Relaxed structures from a DFT study of Zr on Al's site in AlN (P63mc)

They can include metastable forms and reference structures, such as a clean host or a free molecule. Learned potentials proposed many of the starting structures, and made any amorphous part.

A periodic cell (Al79N80Zr, charge -1, net moment 2 μB), relaxed in HSE06:
160
Lattice="-12.4285 0 0 6.2142 -5.3817 9.9579 -1.5536 13.4542 0" pbc="T T T"
Al -12.431 1.797 0.008
Al -3.105 1.796 0.01
Al -10.881 4.491 0.005
Al -7.768 4.484 0.002
Al -4.653 4.487 0.002
Al -12.432 7.174 -0.001
Al -9.322 7.174 0
Al -3.104 7.184 0.011
Al -10.876 9.86 0.002
Al -7.767 9.859 0.003
Al -4.656 9.865 0.011
Al -1.557 9.868 0.011
Al -12.423 12.56 -0.001
Al -6.219 12.558 0
Al -3.107 12.559 -0.001
N -10.87 -0.895 1.897
N -7.767 -0.913 1.907
N -4.663 -0.895 1.898
N -1.553 -0.892 1.892
N -9.333 1.805 1.906
N -6.203 1.802 1.904
N -3.102 1.796 1.909
N -0.004 1.795 1.906
N -10.88 4.491 1.905
N -7.768 4.488 1.904
N -4.654 4.484 1.898
N -1.553 4.48 1.893
N -9.321 7.173 1.901
N -6.217 7.171 1.891
N -3.105 7.183 1.914
N 0.002 7.172 1.891
N -10.873 9.861 1.896
N -7.769 9.861 1.897
N -4.654 9.864 1.913
N -1.558 9.865 1.913
Al -10.873 0.9 2.487
Al -7.768 0.896 2.454
Al -4.662 0.901 2.487
Al -1.553 0.896 2.497
Al -9.323 3.59 2.487
Al -6.213 3.588 2.485
Al -3.105 3.589 2.494
Al 0 3.588 2.492
Al -10.877 6.282 2.496
Al -7.767 6.279 2.495
Al -4.666 6.275 2.482
Al -1.546 6.273 2.481
Al -9.321 8.967 2.49
Al -6.219 8.963 2.481
Al -3.106 8.971 2.539
Al 0.005 8.964 2.481
Al -10.873 11.656 2.488
Al -7.768 11.657 2.488
Al -4.661 11.67 2.481
Al -1.552 11.67 2.481
N -9.323 -1.797 4.391
N -6.213 -1.795 4.392
N -3.113 -1.765 4.363
N 0.006 -1.766 4.364
N -7.771 0.896 4.374
N -4.664 0.906 4.387
N -1.552 0.896 4.397
N 1.558 0.903 4.386
N -9.321 3.596 4.39
N -6.222 3.587 4.385
N -3.106 3.588 4.395
N 0.006 3.581 4.389
N -7.766 6.284 4.395
N -4.681 6.259 4.363
N -1.532 6.257 4.363
N 1.552 6.281 4.396
N -9.321 8.966 4.383
N -6.237 8.961 4.362
N 0.023 8.96 4.362
N -3.107 8.97 4.458
Al -7.769 -0.895 4.971
Al -4.664 -0.887 4.982
Al -1.553 -0.91 4.983
Al 1.558 -0.888 4.982
Al -9.317 1.798 4.968
Al -6.223 1.794 4.969
Al -3.108 1.791 4.98
Al 0.004 1.789 4.98
Al -7.767 4.49 4.977
Al -4.668 4.476 4.983
Al -1.546 4.476 4.986
Al 1.553 4.486 4.979
Al -3.106 7.105 4.968
Al -9.321 7.177 4.982
Al -6.201 7.183 4.984
Al -0.013 7.182 4.984
Al -7.773 9.864 4.982
Al -4.719 9.902 4.967
Al -1.495 9.901 4.968
Al 1.559 9.863 4.982
N -3.377 -3.425 6.815
N 0.272 -3.426 6.815
N -3.106 6.842 6.813
N -6.262 -3.586 6.878
N 3.155 -3.589 6.877
N -7.77 -0.891 6.875
N -1.553 -0.901 6.887
N -4.695 -0.84 6.877
N 1.591 -0.842 6.879
N -6.235 1.794 6.874
N -3.107 1.789 6.88
N 0.012 1.78 6.883
N 3.117 1.813 6.874
N -4.694 4.421 6.88
N -1.519 4.421 6.881
N -7.771 4.491 6.879
N 1.557 4.483 6.882
N -9.322 7.17 6.886
N -6.208 7.178 6.889
N -0.005 7.175 6.89
Zr -3.107 8.962 7.114
Al -6.217 -1.79 7.46
Al 3.11 -1.796 7.46
Al -3.156 -1.738 7.483
Al 0.049 -1.739 7.482
Al -7.775 0.894 7.465
Al -4.677 0.924 7.468
Al -1.552 0.896 7.466
Al 1.576 0.918 7.473
Al -6.238 3.57 7.473
Al -3.106 3.582 7.463
Al 0.019 3.563 7.476
Al 3.112 3.597 7.469
Al -4.681 6.205 7.483
Al -1.532 6.205 7.484
Al -7.766 6.28 7.472
Al 1.552 6.275 7.472
Al -6.274 8.987 7.484
Al 0.061 8.985 7.485
Al 3.107 8.965 7.478
N -4.675 -4.483 9.381
N 1.568 -4.485 9.381
N 4.66 -4.485 9.377
N -6.215 -1.792 9.367
N -3.115 -1.776 9.381
N 0.008 -1.777 9.38
N 3.109 -1.796 9.365
N -4.665 0.905 9.369
N -1.554 0.899 9.367
N 1.563 0.905 9.376
N 4.656 0.898 9.37
N -6.224 3.585 9.375
N -3.107 3.584 9.367
N 0.009 3.583 9.377
N 3.109 3.591 9.37
N -7.768 6.277 9.373
N -4.669 6.263 9.378
N -1.546 6.263 9.378
N 1.554 6.275 9.374
N -1.555 -4.485 9.458
Al -3.096 -3.591 9.946
Al -0.011 -3.592 9.945
Al -3.107 7.185 9.945
Al 4.659 -0.9 9.952
Al 0.001 1.789 9.957

A periodic cell (Al79N80Zr, net moment 1 μB), relaxed in HSE06:
160
Lattice="-12.4285 0 0 6.2142 -5.3817 9.9579 -1.5536 13.4542 0" pbc="T T T"
Al -12.446 1.863 0.01
Al -9.274 1.873 0.01
Al -7.744 4.506 0.007
Al -4.66 4.476 0.003
Al -1.565 4.503 0.002
Al -9.307 7.158 0.006
Al -6.208 7.176 0.005
Al -3.126 7.15 0.007
Al -10.836 9.824 0.005
Al -1.597 9.788 0.009
Al -7.763 9.862 0
Al -4.67 9.86 0.002
Al -9.275 12.541 0.007
Al -3.164 12.541 0.01
Al -6.216 12.559 0.006
N -7.765 -0.897 1.902
N -4.663 -0.894 1.904
N -1.566 -0.9 1.904
N -9.318 1.804 1.904
N -6.213 1.791 1.897
N -3.104 1.793 1.897
N -0.003 1.811 1.904
N -10.875 4.487 1.897
N -7.761 4.491 1.911
N -4.659 4.483 1.906
N -1.556 4.489 1.901
N -9.315 7.169 1.91
N -6.212 7.175 1.91
N -3.114 7.168 1.91
N -0.001 7.177 1.898
N -10.874 9.861 1.901
N -7.764 9.865 1.907
N -4.665 9.865 1.907
N -1.559 9.86 1.903
N -10.886 -0.889 1.986
Al -10.882 0.906 2.506
Al -7.769 0.897 2.49
Al -4.659 0.898 2.49
Al -1.55 0.897 2.489
Al -9.322 3.596 2.492
Al -6.212 3.582 2.487
Al -3.103 3.586 2.488
Al -0.001 3.599 2.496
Al -10.877 6.279 2.486
Al -7.76 6.281 2.506
Al -4.666 6.275 2.504
Al -1.554 6.28 2.489
Al -9.321 8.969 2.488
Al -6.215 8.965 2.501
Al -3.111 8.966 2.491
Al -0.001 8.971 2.491
Al -10.88 11.663 2.488
Al -7.768 11.662 2.491
Al -4.668 11.661 2.494
Al -1.563 11.663 2.505
N -9.314 -1.799 4.396
N -6.213 -1.787 4.387
N -3.109 -1.788 4.389
N -0.01 -1.801 4.403
N -7.769 0.899 4.389
N -4.659 0.899 4.39
N -1.55 0.898 4.388
N 1.553 0.909 4.403
N -9.326 3.59 4.386
N -6.213 3.58 4.382
N -3.102 3.585 4.385
N -0.001 3.593 4.394
N -7.76 6.281 4.417
N -4.668 6.279 4.414
N -1.552 6.277 4.385
N 1.55 6.277 4.383
N -9.324 8.971 4.383
N -6.213 8.964 4.415
N -3.105 8.969 4.385
N 0 8.97 4.391
Al -7.77 -0.895 4.978
Al -4.661 -0.894 4.98
Al -1.553 -0.894 4.981
Al 1.553 -0.897 4.963
Al -9.322 1.795 4.981
Al -6.214 1.789 4.979
Al -3.103 1.791 4.977
Al -0.001 1.799 4.984
Al -7.768 4.47 4.967
Al -4.659 4.47 4.97
Al -1.554 4.486 4.98
Al 1.552 4.486 4.981
Al -9.333 7.18 4.965
Al -6.213 7.175 5.023
Al -3.099 7.179 4.97
Al -0.001 7.176 4.975
Al -7.778 9.875 4.966
Al -4.649 9.876 4.968
Al -1.553 9.864 4.984
Al 1.554 9.867 4.981
N -6.233 -3.566 6.856
N -3.084 -3.566 6.856
N 0.005 -3.589 6.884
N 3.11 -3.59 6.883
N -7.772 -0.89 6.877
N -4.658 -0.896 6.881
N -1.545 -0.89 6.878
N 1.554 -0.9 6.872
N -6.214 1.788 6.88
N -3.102 1.786 6.876
N 0.001 1.797 6.882
N 3.103 1.787 6.878
N -7.775 4.454 6.855
N -4.657 4.457 6.859
N -1.555 4.484 6.881
N 1.553 4.485 6.881
N -9.346 7.183 6.856
N -3.087 7.184 6.859
N 0 7.177 6.872
N -6.213 7.176 6.987
Al -7.837 6.239 7.421
Al -4.597 6.24 7.442
Al -6.215 9.053 7.42
Al -6.221 -1.777 7.466
Al -3.095 -1.777 7.469
Al 0.004 -1.794 7.465
Al 3.106 -1.793 7.463
Al -7.772 0.899 7.469
Al -4.658 0.899 7.469
Al -1.547 0.899 7.471
Al 1.551 0.89 7.465
Al -6.215 3.582 7.464
Al -3.1 3.574 7.471
Al -0.001 3.587 7.472
Al 3.097 3.572 7.47
Al -1.545 6.279 7.469
Al 1.541 6.278 7.468
Al -3.104 8.971 7.465
Al 0.004 8.968 7.467
Al 3.113 8.968 7.465
N -4.633 -4.222 9.298
N 4.457 6.126 9.297
N -4.476 6.166 9.308
N -1.553 -4.488 9.37
N 1.561 -4.485 9.369
N 4.681 -4.494 9.371
N 0.004 -1.799 9.37
N 3.109 -1.795 9.368
N -6.232 -1.746 9.364
N -3.077 -1.737 9.368
N -4.657 0.905 9.37
N -1.538 0.901 9.371
N 1.545 0.879 9.369
N 4.653 0.907 9.37
N -3.081 3.548 9.369
N 3.071 3.539 9.37
N -6.214 3.589 9.368
N 0 3.582 9.371
N -1.52 6.274 9.366
N 1.519 6.272 9.367
Zr -6.282 7.223 9.728
Al 0.008 -3.591 9.955
Al 3.114 -3.589 9.955
Al -4.658 -0.885 9.954
Al -6.214 1.792 9.956

A periodic cell (Al79N80Zr, charge +1), relaxed in HSE06:
160
Lattice="-12.4285 0 0 6.2142 -5.3817 9.9579 -1.5536 13.4542 0" pbc="T T T"
Al -12.464 1.862 0
Al -9.286 1.861 0
Al -7.753 4.5 0.005
Al -4.663 4.481 0.005
Al -1.565 4.503 0
Al -9.308 7.159 0.004
Al -6.211 7.174 0.006
Al -3.122 7.159 0.005
Al -1.592 9.803 -0.001
Al -7.756 9.857 0
Al -4.672 9.859 0.001
Al -9.253 12.556 0
Al -6.214 12.559 0.001
Al -3.176 12.558 0
N -7.768 -0.899 1.895
N -4.66 -0.895 1.899
N -1.553 -0.898 1.894
N -9.322 1.796 1.894
N -6.215 1.791 1.896
N -3.105 1.792 1.896
N 0.001 1.797 1.894
N -10.876 4.485 1.896
N -7.765 4.487 1.907
N -4.66 4.484 1.907
N -1.554 4.486 1.898
N -9.317 7.171 1.906
N -6.213 7.175 1.911
N -3.111 7.172 1.907
N 0 7.179 1.896
N -10.873 9.866 1.893
N -7.765 9.866 1.904
N -4.663 9.867 1.905
N -1.555 9.866 1.894
N -10.875 -0.897 1.971
Al -10.875 0.934 2.525
Al -7.765 0.899 2.491
Al -4.66 0.899 2.489
Al -1.555 0.9 2.49
Al -9.322 3.597 2.49
Al -6.213 3.584 2.487
Al -3.105 3.587 2.487
Al -0.002 3.598 2.491
Al -10.877 6.278 2.485
Al -7.763 6.279 2.501
Al -4.664 6.276 2.5
Al -1.553 6.278 2.486
Al -9.316 8.964 2.489
Al -6.213 8.966 2.499
Al -3.112 8.964 2.49
Al 0 8.967 2.49
Al -10.844 11.642 2.525
Al -1.584 11.642 2.526
Al -7.761 11.66 2.491
Al -4.667 11.661 2.492
N -9.317 -1.796 4.404
N -6.215 -1.787 4.387
N -3.106 -1.787 4.387
N -0.005 -1.797 4.404
N -7.771 0.897 4.387
N -4.66 0.898 4.387
N -1.55 0.897 4.386
N 1.552 0.903 4.403
N -9.326 3.586 4.385
N -6.215 3.582 4.385
N -3.102 3.584 4.385
N 0 3.587 4.388
N -7.764 6.281 4.413
N -4.664 6.279 4.413
N -1.55 6.277 4.384
N 1.55 6.277 4.383
N -9.326 8.973 4.384
N -6.214 8.968 4.412
N -3.103 8.973 4.385
N 0 8.973 4.387
Al -7.765 -0.891 4.986
Al -4.66 -0.893 4.977
Al -1.556 -0.891 4.986
Al 1.553 -0.896 4.984
Al -9.32 1.796 4.986
Al -6.214 1.79 4.977
Al -3.105 1.791 4.976
Al -0.004 1.799 4.988
Al -7.769 4.471 4.966
Al -4.658 4.469 4.965
Al -1.553 4.484 4.975
Al 1.551 4.484 4.976
Al -9.333 7.179 4.965
Al -6.214 7.176 4.999
Al -3.096 7.179 4.965
Al 0 7.176 4.972
Al -7.778 9.876 4.967
Al -4.65 9.876 4.967
Al -1.552 9.863 4.987
Al 1.552 9.863 4.987
N -6.23 -3.572 6.864
N -3.091 -3.572 6.865
N 0.003 -3.587 6.884
N 3.105 -3.586 6.884
N -7.773 -0.89 6.88
N -4.66 -0.896 6.877
N -1.547 -0.892 6.88
N 1.553 -0.898 6.88
N -6.215 1.789 6.878
N -3.102 1.786 6.875
N 0.001 1.795 6.882
N 3.103 1.789 6.88
N -7.773 4.463 6.864
N -4.655 4.462 6.864
N -1.552 4.483 6.877
N 1.552 4.484 6.877
N -9.34 7.183 6.863
N -3.089 7.182 6.863
N 0 7.179 6.871
N -6.214 7.176 6.961
Al -7.82 6.248 7.404
Al -4.608 6.247 7.404
Al -6.214 9.033 7.406
Al -6.22 -1.776 7.462
Al -3.1 -1.777 7.464
Al 0.002 -1.792 7.47
Al 3.105 -1.79 7.469
Al -7.771 0.9 7.47
Al -4.658 0.899 7.465
Al -1.549 0.898 7.472
Al 1.55 0.893 7.471
Al -6.214 3.58 7.457
Al -3.095 3.573 7.462
Al 0.001 3.585 7.469
Al 3.095 3.575 7.465
Al -1.541 6.275 7.459
Al 1.541 6.276 7.46
Al -3.102 8.972 7.46
Al 0 8.968 7.468
Al 3.102 8.974 7.46
N -4.661 -4.322 9.313
N -7.903 6.2 9.313
N -4.526 6.199 9.313
N -1.561 -4.488 9.367
N 1.554 -4.486 9.368
N 4.667 -4.486 9.367
N -6.227 -1.755 9.362
N -3.094 -1.756 9.365
N 0 -1.797 9.372
N 3.106 -1.792 9.37
N -4.659 0.907 9.367
N -1.543 0.898 9.371
N 1.547 0.887 9.372
N 4.654 0.909 9.37
N -6.215 3.597 9.365
N -3.082 3.559 9.365
N 0.002 3.581 9.37
N 3.081 3.56 9.366
N -1.527 6.269 9.362
N 1.527 6.27 9.362
Zr -6.214 7.177 9.869
Al 0.005 -3.586 9.956
Al 3.102 -3.582 9.956
Al -4.661 -0.881 9.954
Al -6.215 1.791 9.955
Al -4.623 4.421 9.956

A periodic cell (Al79N80Zr, net moment 1 μB), relaxed in HSE06:
160
Lattice="-12.4285 0 0 6.2142 -5.3817 9.9579 -1.5536 13.4542 0" pbc="T T T"
Al -12.436 1.799 0.005
Al -9.331 1.793 0.015
Al -3.108 1.795 0.003
Al -10.881 4.491 0.003
Al -7.768 4.484 0
Al -3.104 7.183 0.013
Al -10.874 9.857 0.002
Al -7.767 9.86 0.001
Al -4.655 9.865 0.012
Al -1.555 9.868 0.012
Al -9.328 12.549 0.015
N -10.868 -0.894 1.895
N -7.767 -0.91 1.913
N -4.666 -0.893 1.894
N -1.552 -0.891 1.891
N -9.331 1.804 1.912
N -6.209 1.799 1.903
N -3.106 1.794 1.902
N -0.001 1.795 1.902
N -10.876 4.488 1.901
N -7.768 4.486 1.9
N -4.658 4.48 1.895
N -1.553 4.478 1.892
N -9.319 7.173 1.898
N -6.217 7.171 1.892
N -3.104 7.183 1.926
N 0.005 7.172 1.893
N -10.872 9.863 1.897
N -7.769 9.865 1.896
N -4.653 9.865 1.924
N -1.558 9.865 1.922
Al -10.875 0.9 2.491
Al -7.769 0.898 2.471
Al -4.663 0.902 2.487
Al -1.553 0.901 2.49
Al -9.322 3.593 2.493
Al -6.215 3.587 2.487
Al -3.106 3.587 2.488
Al 0.002 3.587 2.489
Al -10.872 6.279 2.491
Al -7.768 6.277 2.491
Al -4.669 6.27 2.475
Al -1.54 6.268 2.475
Al -9.321 8.967 2.486
Al -6.223 8.962 2.475
Al -3.104 8.972 2.532
Al 0.009 8.963 2.479
Al -10.876 11.657 2.492
Al -7.767 11.658 2.491
Al -4.662 11.677 2.474
Al -1.551 11.675 2.478
N -9.324 -1.796 4.391
N -6.213 -1.793 4.391
N -3.114 -1.762 4.363
N 0.003 -1.767 4.368
N -7.77 0.897 4.381
N -4.664 0.908 4.385
N -1.552 0.903 4.391
N 1.558 0.903 4.388
N -9.318 3.594 4.392
N -6.221 3.587 4.386
N -3.105 3.589 4.39
N 0.01 3.582 4.387
N -7.765 6.281 4.392
N -4.679 6.258 4.366
N -1.529 6.256 4.364
N 1.559 6.277 4.392
N -9.321 8.966 4.382
N -6.237 8.962 4.365
N 0.02 8.958 4.368
N -3.106 8.97 4.496
Al -3.107 7.093 4.928
Al -4.729 9.908 4.929
Al -7.77 -0.893 4.974
Al -4.669 -0.879 4.976
Al -1.554 -0.892 4.973
Al 1.56 -0.884 4.98
Al -9.317 1.799 4.975
Al -6.222 1.795 4.973
Al -3.108 1.794 4.977
Al 0.006 1.791 4.98
Al -7.766 4.488 4.979
Al -4.668 4.469 4.977
Al -1.542 4.468 4.978
Al 1.558 4.484 4.98
Al -9.318 7.176 4.979
Al -6.208 7.178 4.975
Al 0.005 7.172 4.974
Al -7.779 9.868 4.977
Al -1.49 9.905 4.951
Al 1.562 9.864 4.977
N 0.187 -3.477 6.817
N -3.31 -3.433 6.806
N -3.078 6.914 6.805
N -6.249 -3.58 6.874
N 3.141 -3.586 6.872
N -7.772 -0.889 6.876
N -1.551 -0.899 6.878
N 1.581 -0.859 6.877
N -4.693 -0.846 6.874
N -6.231 1.799 6.877
N -3.106 1.787 6.877
N 0.013 1.782 6.882
N 3.115 1.81 6.879
N -4.679 4.437 6.877
N -1.522 4.428 6.877
N -7.765 4.494 6.882
N 1.56 4.484 6.883
N -9.314 7.175 6.883
N -6.194 7.186 6.882
N 0.003 7.175 6.881
Zr -3.176 8.925 7.237
Al -6.223 -1.784 7.461
Al 0.04 -1.752 7.473
Al 3.111 -1.793 7.461
Al -3.15 -1.714 7.477
Al -7.774 0.899 7.469
Al -4.676 0.924 7.468
Al -1.549 0.899 7.465
Al 1.573 0.912 7.474
Al -6.231 3.576 7.474
Al -3.102 3.575 7.464
Al 0.023 3.565 7.476
Al 3.114 3.596 7.473
Al -4.676 6.212 7.476
Al -1.506 6.199 7.476
Al -7.76 6.282 7.471
Al 1.562 6.276 7.471
Al -6.272 8.989 7.478
Al 0.049 8.984 7.474
Al 3.106 8.969 7.473
N -4.674 -4.479 9.371
N 1.557 -4.485 9.369
N 4.658 -4.483 9.371
N -6.215 -1.791 9.364
N -3.114 -1.785 9.372
N 0.001 -1.788 9.369
N 3.107 -1.796 9.363
N -4.663 0.903 9.368
N -1.553 0.897 9.364
N 1.562 0.902 9.378
N 4.656 0.899 9.374
N -6.221 3.587 9.376
N -3.105 3.584 9.365
N 0.009 3.585 9.378
N 3.11 3.591 9.377
N -7.764 6.279 9.373
N -4.663 6.264 9.37
N -1.552 6.269 9.37
N 1.554 6.276 9.374
N -1.566 -4.492 9.454
Al -0.006 -3.59 9.953
Al 1.558 -0.899 9.956
Al 4.658 -0.9 9.952
Al -6.215 1.792 9.957
Al -3.106 1.791 9.956
Al 0.001 1.789 9.955
Al -6.208 7.179 9.955
Al -0.004 7.177 9.955
Al 3.109 7.179 9.954
